Relaxed surfaces of AgMgLi2 (Fm-3m)

Miller indices refer to the conventional cell with roughly a = 6.5 Å. A slab's termination, or an adsorbate's site, needn't be the most stable one. Unless it was free, the lattice is the bulk crystal's, which may come from another functional.

A (110) slab (7 Ag, 14 Li and 7 Mg atoms), relaxed in r2SCAN:
28
Lattice="4.5862 0 0 0 6.4859 0 0 0 28.1587" pbc="T T F"
Li 2.293 1.515 6.858
Li 2.293 4.971 6.858
Ag 0 0 7.53
Mg 0 3.243 7.485
Mg 2.293 0 9.33
Ag 2.293 3.243 9.334
Li 0 1.61 9.68
Li 0 4.876 9.68
Li 2.293 1.612 11.706
Li 2.293 4.874 11.706
Ag 0 0 11.855
Mg 0 3.243 11.923
Mg 2.293 0 14.079
Li 0 1.577 14.079
Ag 2.293 3.243 14.079
Li 0 4.909 14.079
Mg 0 3.243 16.235
Ag 0 0 16.304
Li 2.293 1.612 16.453
Li 2.293 4.874 16.453
Li 0 1.61 18.479
Li 0 4.876 18.479
Mg 2.293 0 18.829
Ag 2.293 3.243 18.825
Ag 0 0 20.629
Mg 0 3.243 20.674
Li 2.293 1.515 21.301
Li 2.293 4.971 21.301

A (111) slab (8 Ag, 16 Li and 8 Mg atoms), relaxed in r2SCAN with the first 14 atoms held:
32
Lattice="4.5862 0 0 0 7.9436 0 0 0 29.3786" pbc="T T F"
Li 0 0 11.881
Li 2.293 3.972 11.881
Ag 0 2.648 12.817
Ag 2.293 6.62 12.817
Li 2.293 1.324 13.753
Li 0 5.296 13.753
Mg 0 0 14.689
Mg 2.293 3.972 14.689
Li 0 2.648 15.625
Li 2.293 6.62 15.625
Ag 2.293 1.324 16.562
Ag 0 5.296 16.562
Li 0 0 17.498
Li 2.293 3.972 17.498
Li 2.293 0.621 7.739
Mg 0 2.545 7.667
Li 0 5.587 7.88
Ag 2.293 3.731 9.035
Ag 0 0.094 9.221
Li 2.293 6.449 9.675
Li 0 2.749 10.272
Mg 2.293 1.2 10.737
Mg 0 5.406 10.878
Mg 2.293 6.51 18.501
Mg 0 2.772 18.642
Li 2.293 1.223 19.107
Li 0 5.466 19.704
Ag 2.293 3.878 20.157
Ag 0 0.241 20.344
Li 2.293 6.328 21.499
Li 0 3.351 21.64
Mg 2.293 1.427 21.712

A (100) slab (5 Ag, 10 Li and 5 Mg atoms), relaxed in r2SCAN with the first 8 atoms held:
20
Lattice="4.5862 0 0 0 4.5862 0 0 0 28.9933" pbc="T T F"
Ag 0 0 12.064
Mg 2.293 2.293 12.064
Li 2.293 0 13.686
Li 0 2.293 13.686
Mg 0 0 15.307
Ag 2.293 2.293 15.307
Li 2.293 0 16.929
Li 0 2.293 16.929
Li 2.293 0 7.042
Li 0 2.293 7.042
Mg 0 0 8.841
Ag 2.293 2.293 8.778
Li 2.293 0 10.444
Li 0 2.293 10.444
Ag 0 0 18.521
Mg 2.293 2.293 18.547
Li 2.293 0 20.236
Li 0 2.293 20.236
Ag 2.293 2.293 21.662
Mg 0 0 21.993

A (311) slab (14 Ag, 28 Li and 14 Mg atoms), relaxed in r2SCAN with the first 22 atoms held:
56
Lattice="4.5862 0 0 0 15.2109 0 0 0 28.0891" pbc="T T F"
Li 0 6.914 11.6
Li 2.293 14.519 11.6
Ag 0 4.148 12.089
Ag 2.293 11.754 12.089
Li 0 1.383 12.578
Li 2.293 8.988 12.578
Mg 2.293 6.223 13.067
Mg 0 13.828 13.067
Li 2.293 3.457 13.556
Li 0 11.062 13.556
Ag 2.293 0.691 14.045
Ag 0 8.297 14.045
Li 0 5.531 14.533
Li 2.293 13.137 14.533
Mg 0 2.766 15.022
Mg 2.293 10.371 15.022
Li 0 0 15.511
Li 2.293 7.605 15.511
Ag 2.293 4.84 16
Ag 0 12.445 16
Li 2.293 2.074 16.489
Li 0 9.68 16.489
Mg 0 3.395 6.965
Li 2.293 6.154 7.451
Li 0 14.092 7.545
Li 2.293 0.921 8.386
Ag 2.293 3.64 8.444
Li 0 8.39 8.443
Ag 0 11.361 8.523
Mg 0 5.478 9.245
Mg 2.293 13.11 9.192
Li 2.293 10.169 9.359
Li 0 2.578 9.647
Ag 2.293 7.478 10.09
Ag 0 15.122 10.146
Li 2.293 4.798 10.747
Li 0 12.456 10.748
Mg 0 9.669 11.033
Mg 2.293 2.031 11.098
Mg 2.293 14.563 16.991
Mg 0 6.925 17.056
Li 0 4.138 17.341
Li 2.293 11.796 17.342
Ag 0 1.472 17.943
Ag 2.293 9.116 17.999
Li 0 14.016 18.442
Li 2.293 6.424 18.73
Mg 0 11.116 18.844
Mg 2.293 3.483 18.897
Ag 0 5.233 19.566
Li 0 8.204 19.646
Ag 2.293 12.953 19.645
Li 2.293 0.461 19.703
Li 0 2.502 20.544
Li 2.293 10.439 20.638
Mg 0 13.198 21.124

A (310) slab (10 Ag, 20 Li and 10 Mg atoms), relaxed in r2SCAN:
40
Lattice="6.4859 0 0 0 10.2552 0 0 0 23.6296" pbc="T T F"
Mg 3.243 0.585 7.223
Li 1.626 5.228 7.197
Li 4.86 5.228 7.197
Ag 0 0.107 7.499
Mg 0 2.813 7.817
Li 1.668 8.237 7.873
Li 4.818 8.237 7.873
Ag 3.243 3.158 8.278
Ag 0 6.286 9.272
Li 1.608 1.07 9.432
Li 4.878 1.07 9.432
Mg 3.243 6.24 9.413
Li 1.5 4.061 10.021
Li 4.986 4.061 10.021
Mg 0 9.049 10.072
Ag 3.243 9.119 10.148
Mg 3.243 2.257 11.422
Ag 0 2.121 11.478
Li 1.603 7.212 11.473
Li 4.883 7.212 11.473
Mg 0 4.922 12.207
Ag 3.243 5.057 12.151
Li 1.64 10.221 12.156
Li 4.846 10.221 12.156
Ag 0 8.315 13.481
Li 1.743 3.117 13.609
Li 4.742 3.117 13.609
Mg 3.243 8.385 13.557
Mg 0 0.939 14.216
Li 1.635 6.109 14.197
Li 4.851 6.109 14.197
Ag 3.243 0.892 14.358
Ag 0 4.021 15.351
Mg 3.243 4.366 15.812
Li 1.575 9.197 15.757
Li 4.911 9.197 15.757
Ag 3.243 7.071 16.13
Li 1.617 1.951 16.433
Li 4.869 1.951 16.433
Mg 0 6.593 16.406

A (210) slab (16 Ag, 32 Li and 16 Mg atoms), relaxed in r2SCAN:
64
Lattice="6.4859 0 0 0 14.503 0 0 0 26.0024" pbc="T T F"
Li 1.611 2.323 7.101
Li 4.875 2.323 7.101
Mg 0 7.878 8.038
Mg 3.243 0.18 8.228
Ag 0 0.273 8.292
Li 1.617 5.21 8.333
Li 4.869 5.21 8.333
Ag 3.243 7.405 8.276
Li 1.505 12.338 8.399
Li 4.981 12.338 8.399
Mg 3.243 10.046 9.09
Ag 3.243 2.975 9.265
Mg 0 3.023 9.381
Ag 0 10.205 9.495
Li 1.606 0.834 10.329
Li 4.88 0.834 10.329
Li 1.637 7.968 10.3
Li 4.849 7.968 10.3
Mg 3.243 5.655 10.707
Ag 3.243 13.074 10.709
Ag 0 5.713 10.783
Mg 0 13.016 10.751
Li 1.706 10.863 11.377
Li 4.78 10.863 11.377
Li 1.676 3.538 11.495
Li 4.81 3.538 11.495
Ag 0 1.479 12.395
Mg 0 8.831 12.406
Ag 3.243 8.765 12.445
Mg 3.243 1.432 12.513
Li 1.65 6.57 12.981
Li 4.836 6.57 12.981
Li 1.593 13.734 13.022
Li 4.893 13.734 13.022
Mg 0 4.369 13.489
Ag 3.243 4.322 13.607
Ag 0 11.539 13.557
Mg 3.243 11.473 13.596
Li 1.567 2.264 14.507
Li 4.919 2.264 14.507
Li 1.537 9.441 14.626
Li 4.949 9.441 14.626
Ag 3.243 0.088 15.219
Mg 0 0.146 15.296
Ag 0 7.23 15.293
Mg 3.243 7.288 15.251
Li 1.637 4.967 15.674
Li 4.849 4.967 15.674
Li 1.606 12.336 15.703
Li 4.88 12.336 15.703
Ag 3.243 10.1 16.507
Mg 3.243 2.779 16.621
Ag 0 2.826 16.737
Mg 0 10.259 16.913
Li 1.738 7.966 17.604
Li 4.748 7.966 17.604
Li 1.626 0.592 17.669
Li 4.86 0.592 17.669
Ag 3.243 5.528 17.71
Ag 0 12.899 17.726
Mg 0 5.621 17.775
Mg 3.243 12.426 17.965
Li 1.632 3.478 18.902
Li 4.854 3.478 18.902

A (331) slab (14 Ag, 28 Li and 14 Mg atoms), relaxed in r2SCAN with the first 22 atoms held:
56
Lattice="9.1725 0 0 2.2931 9.9955 0 0 0 24.8158" pbc="T T F"
Li 2.293 8.943 10.548
Li 6.879 8.943 10.548
Ag 4.586 7.365 10.92
Ag 9.172 7.365 10.92
Li 2.293 5.787 11.292
Li 6.879 5.787 11.292
Mg 4.586 4.209 11.664
Mg 9.172 4.209 11.664
Li 2.293 2.63 12.036
Li 6.879 2.63 12.036
Ag 4.586 1.052 12.408
Ag 9.172 1.052 12.408
Li 4.586 9.469 12.78
Li 9.172 9.469 12.78
Mg 2.293 7.891 13.152
Mg 6.879 7.891 13.152
Li 4.586 6.313 13.524
Li 9.172 6.313 13.524
Ag 2.293 4.735 13.896
Ag 6.879 4.735 13.896
Li 4.586 3.156 14.268
Li 9.172 3.156 14.268
Li 1.845 1.707 7.447
Li 7.289 1.88 7.464
Li 8.987 8.792 7.48
Mg 4.538 3.114 7.601
Ag 4.506 0.301 8.166
Li 4.666 8.419 8.162
Ag 11.406 9.858 8.219
Li 9.232 4.524 8.446
Mg 1.824 6.883 8.719
Mg 7.293 6.701 8.779
Li 4.514 5.498 9.078
Ag 2.417 3.684 9.508
Ag 6.737 3.802 9.456
Li 9.106 2.124 9.763
Mg 6.871 0.378 10.007
Li 4.653 2.068 10.044
Mg 2.269 0.569 10.113
Mg 2.317 1.535 14.703
Li 9.106 0.036 14.771
Mg 6.888 1.726 14.809
Li 6.946 9.975 15.053
Ag 4.463 8.416 15.308
Ag 9.315 8.298 15.359
Li 2.365 6.602 15.738
Mg 8.758 5.399 16.037
Mg 5.055 5.217 16.097
Li 6.82 7.576 16.37
Ag 4.646 2.242 16.597
Ag 9.252 1.803 16.65
Li 2.213 3.681 16.654
Mg 2.342 8.986 17.215
Li 7.065 3.307 17.335
Li 6.469 0.225 17.352
Li 2.741 0.397 17.369
